Relaxed structures: Imma MgB7(010) on Pm-3m BaSnO3(110)

1 cell of MgB7(010) on 2 of BaSnO3(110), with [100] along [1-10]; the film is strained by +1.9% and −2.1% in the plane and +0.0% along its normal. The learned potential PET-MAD placed the film on the substrate, for up to three pairs of terminations. DFT then relaxed up to 6 Å on each side of the interface, with the rest of the substrate held and the rest of the film rigid, and the same atoms of each slab alone.

The interface (112 B, 14 Ba, 16 Mg, 42 O and 14 Sn atoms), relaxed in r2SCAN+rVV10:
198
Lattice="0 5.8312 0 -8.2465 0 0 0 0 56" pbc="T T F"
O -6.184 4.471 7.422
O -2.061 4.471 7.422
Ba -8.245 5.684 8.43
Ba -4.122 5.684 8.43
O -8.245 2.621 8.574
O -4.122 2.621 8.574
Sn -6.183 2.974 8.671
Sn -2.06 2.974 8.671
O -6.185 1.304 9.869
O -2.061 1.304 9.869
O -6.188 4.23 10.242
O -2.065 4.23 10.242
O -4.124 0.017 11.501
O -0.001 0.017 11.501
Sn -6.185 5.826 11.505
Sn -2.062 5.826 11.505
Ba -4.126 2.889 11.552
Ba -0.003 2.889 11.552
O -6.185 1.458 12.974
O -2.062 1.458 12.974
O -6.185 4.373 12.974
O -2.062 4.373 12.974
Ba -4.123 0 14.432
Ba 0 0 14.432
Sn -6.185 2.916 14.432
O -4.123 2.916 14.432
Sn -2.062 2.916 14.432
O 0 2.916 14.432
O -6.185 1.458 15.89
O -2.062 1.458 15.89
O -6.185 4.373 15.89
O -2.062 4.373 15.89
Sn -6.185 0 17.347
O -4.123 0 17.347
Sn -2.062 0 17.347
O 0 0 17.347
Ba -4.123 2.916 17.347
Ba 0 2.916 17.347
O -6.185 1.458 18.805
O -2.062 1.458 18.805
O -6.185 4.373 18.805
O -2.062 4.373 18.805
Ba -4.123 0 20.263
Ba 0 0 20.263
Sn -6.185 2.916 20.263
O -4.123 2.916 20.263
Sn -2.062 2.916 20.263
O 0 2.916 20.263
O -6.185 1.458 21.721
O -2.062 1.458 21.721
O -6.185 4.373 21.721
O -2.062 4.373 21.721
O -0.015 0.028 23.124
Ba -0.029 2.895 23.139
Ba -4.082 2.937 23.156
Sn -6.218 5.821 23.154
O -4.121 5.807 23.246
Sn -2.044 5.821 23.209
O -6.287 1.44 24.597
O -6.349 4.338 24.574
O -2.011 1.442 24.72
O -1.852 4.321 24.677
O -4.088 3.106 25.903
Ba -4.187 0.272 25.975
Sn -6.181 2.94 26.019
Ba -0.143 5.77 26.11
Sn -2.016 2.954 26.308
O -8.194 2.822 26.504
O -6.21 4.891 27.266
O -2.576 4.836 27.37
Mg -4.247 3.648 27.822
Mg -7.45 2.273 28.387
B -1.976 2.149 28.699
B -6.386 5.015 28.678
B -2.987 5.044 28.881
B -5.244 2.104 29.064
B -3.545 2.103 29.49
B -4.786 5.062 29.509
B -5.87 0.633 29.577
B -2.495 0.667 29.56
B -5.873 3.607 29.636
B -2.512 3.583 29.632
B -7.59 0.129 29.711
B -0.813 1.201 29.733
B -0.831 3.079 29.776
B -7.604 4.148 29.755
B -3.459 1.194 31.042
B -4.903 0.12 31.052
B -3.467 3.036 31.064
B -4.907 4.128 31.069
B -6.62 0.66 31.197
B -1.757 0.674 31.2
B -6.627 3.6 31.224
B -1.766 3.573 31.233
B -0.703 2.125 31.263
B -7.69 5.051 31.252
B -7.225 2.127 31.87
B -1.159 5.043 31.877
B -2.332 2.118 32.127
B -6.048 5.043 32.129
Mg -0.065 0.668 33.002
Mg -5.181 2.125 32.995
Mg -0.071 3.583 33.003
Mg -3.205 5.06 33.005
B -2.307 2.139 33.871
B -6.08 5.032 33.871
B -7.217 2.134 34.137
B -1.168 5.037 34.133
B -6.633 0.656 34.79
B -1.754 0.683 34.79
B -0.688 2.126 34.754
B -6.62 3.594 34.8
B -1.767 3.576 34.798
B -7.7 5.041 34.754
B -4.923 0.126 34.92
B -3.464 1.214 34.923
B -3.465 3.048 34.926
B -4.923 4.123 34.925
B -7.587 0.132 36.284
B -0.8 1.206 36.285
B -0.801 3.041 36.29
B -7.587 4.13 36.288
B -5.89 0.662 36.412
B -2.499 0.68 36.412
B -5.875 3.6 36.421
B -2.509 3.572 36.42
B -3.578 2.126 36.457
B -4.811 5.042 36.456
B -5.293 2.121 37.079
B -3.094 5.05 37.073
B -1.957 2.116 37.34
B -6.432 5.054 37.339
Mg -4.194 0.667 38.209
Mg -7.328 2.145 38.212
Mg -4.188 3.583 38.208
Mg -1.058 5.04 38.201
B -1.957 2.117 39.077
B -6.431 5.054 39.077
B -5.291 2.121 39.34
B -3.094 5.049 39.343
B -5.89 0.661 40.004
B -2.497 0.678 40.006
B -3.577 2.126 39.96
B -5.877 3.599 39.997
B -2.51 3.571 39.996
B -4.811 5.042 39.961
B -7.588 0.132 40.133
B -0.799 1.207 40.132
B -0.8 3.042 40.126
B -7.588 4.129 40.129
B -4.924 0.126 41.496
B -3.463 1.214 41.494
B -3.464 3.047 41.49
B -4.923 4.122 41.491
B -6.633 0.656 41.626
B -1.751 0.685 41.627
B -6.622 3.596 41.618
B -1.766 3.577 41.618
B -0.688 2.127 41.662
B -7.701 5.042 41.663
B -7.217 2.135 42.279
B -1.17 5.036 42.285
B -2.308 2.139 42.545
B -6.08 5.032 42.546
Mg -0.065 0.668 43.415
Mg -5.181 2.125 43.407
Mg -0.071 3.583 43.415
Mg -3.205 5.06 43.418
B -2.323 2.131 44.272
B -6.069 5.04 44.282
B -7.215 2.13 44.502
B -1.169 5.041 44.498
B -0.694 2.126 45.136
B -7.687 5.043 45.129
B -6.625 0.667 45.182
B -1.765 0.679 45.163
B -6.627 3.591 45.189
B -1.76 3.571 45.179
B -4.921 0.132 45.331
B -3.472 1.206 45.309
B -3.471 3.048 45.326
B -4.92 4.122 45.342
B -7.59 0.146 46.64
B -0.784 1.209 46.648
B -7.589 4.105 46.645
B -0.782 3.042 46.659
B -5.893 0.653 46.85
B -2.495 0.673 46.806
B -5.891 3.602 46.846
B -2.491 3.562 46.829
B -3.524 2.139 46.921
B -4.851 5.02 46.93
B -5.216 2.147 47.241
B -3.166 5.012 47.364
B -1.932 2.106 47.651
B -6.476 5.051 47.681
Mg -1.002 5.046 48.096
Mg -4.194 0.662 48.621

The strained slab of Imma MgB7(010) alone (112 B and 16 Mg atoms), relaxed in r2SCAN+rVV10:
128
Lattice="0 5.8312 0 -8.2465 0 0 0 0 34.56" pbc="T T F"
Mg -6.083 0.847 6.327
Mg -5.187 3.689 6.482
B -6.509 5.03 7.837
B -5.246 2.114 8.097
B -1.954 2.097 8.073
B -3.234 5.018 8.265
B -3.588 2.105 8.571
B -2.521 3.559 8.646
B -4.907 5.036 8.581
B -2.537 0.647 8.672
B -5.913 0.652 8.692
B -5.937 3.578 8.677
B -7.631 0.127 8.841
B -0.774 1.159 8.84
B -0.772 3.055 8.832
B -7.637 4.096 8.835
B -4.942 0.123 10.145
B -3.495 1.192 10.144
B -3.495 3.04 10.132
B -4.944 4.105 10.134
B -6.65 0.652 10.306
B -1.782 0.657 10.309
B -6.654 3.573 10.298
B -1.779 3.572 10.299
B -7.71 5.026 10.349
B -0.717 2.113 10.354
B -7.248 2.115 10.972
B -1.182 5.027 10.969
B -2.362 2.12 11.191
B -6.062 5.026 11.21
Mg -0.086 0.654 12.09
Mg -5.202 2.111 12.082
Mg -0.092 3.569 12.09
Mg -3.226 5.047 12.093
B -2.329 2.125 12.958
B -6.101 5.019 12.958
B -7.238 2.12 13.225
B -1.189 5.023 13.221
B -0.709 2.113 13.842
B -7.721 5.028 13.842
B -6.654 0.642 13.878
B -1.775 0.67 13.878
B -6.642 3.581 13.887
B -1.788 3.563 13.885
B -4.944 0.113 14.007
B -3.485 1.2 14.011
B -3.486 3.034 14.014
B -4.944 4.109 14.013
B -7.608 0.118 15.371
B -0.821 1.193 15.372
B -0.822 3.028 15.377
B -7.608 4.116 15.375
B -5.911 0.648 15.499
B -2.52 0.667 15.499
B -3.599 2.113 15.544
B -5.896 3.587 15.508
B -2.53 3.558 15.507
B -4.832 5.029 15.543
B -5.314 2.107 16.166
B -3.115 5.037 16.16
B -1.978 2.103 16.427
B -6.453 5.041 16.427
Mg -4.215 0.654 17.297
Mg -7.349 2.131 17.299
Mg -4.21 3.57 17.296
Mg -1.079 5.027 17.288
B -1.978 2.103 18.165
B -6.452 5.041 18.164
B -5.312 2.108 18.427
B -3.115 5.036 18.431
B -3.598 2.112 19.048
B -4.832 5.028 19.048
B -5.911 0.647 19.091
B -2.518 0.665 19.093
B -5.898 3.586 19.084
B -2.531 3.558 19.084
B -7.609 0.119 19.22
B -0.821 1.194 19.219
B -0.821 3.029 19.213
B -7.609 4.115 19.217
B -4.946 0.112 20.583
B -3.484 1.2 20.582
B -3.485 3.034 20.578
B -4.945 4.108 20.578
B -6.654 0.643 20.714
B -1.773 0.671 20.715
B -0.709 2.113 20.749
B -6.643 3.582 20.705
B -1.788 3.564 20.706
B -7.722 5.028 20.751
B -7.238 2.121 21.366
B -1.191 5.023 21.373
B -2.33 2.125 21.633
B -6.101 5.018 21.633
Mg -0.086 0.654 22.502
Mg -5.202 2.111 22.495
Mg -0.092 3.569 22.503
Mg -3.226 5.047 22.505
B -2.344 2.118 23.359
B -6.091 5.027 23.369
B -7.236 2.116 23.59
B -1.19 5.027 23.585
B -0.715 2.113 24.223
B -7.708 5.029 24.217
B -6.646 0.653 24.27
B -1.786 0.666 24.251
B -6.649 3.578 24.276
B -1.781 3.557 24.266
B -4.942 0.119 24.418
B -3.493 1.193 24.397
B -3.492 3.034 24.413
B -4.941 4.109 24.43
B -7.612 0.133 25.728
B -0.806 1.195 25.735
B -0.803 3.028 25.747
B -7.61 4.091 25.733
B -5.914 0.639 25.937
B -2.517 0.66 25.893
B -2.512 3.549 25.917
B -5.912 3.589 25.933
B -3.545 2.126 26.008
B -4.873 5.007 26.017
B -5.237 2.134 26.328
B -3.188 4.998 26.452
B -1.954 2.093 26.739
B -6.497 5.038 26.768
Mg -1.023 5.033 27.183
Mg -4.215 0.649 27.709
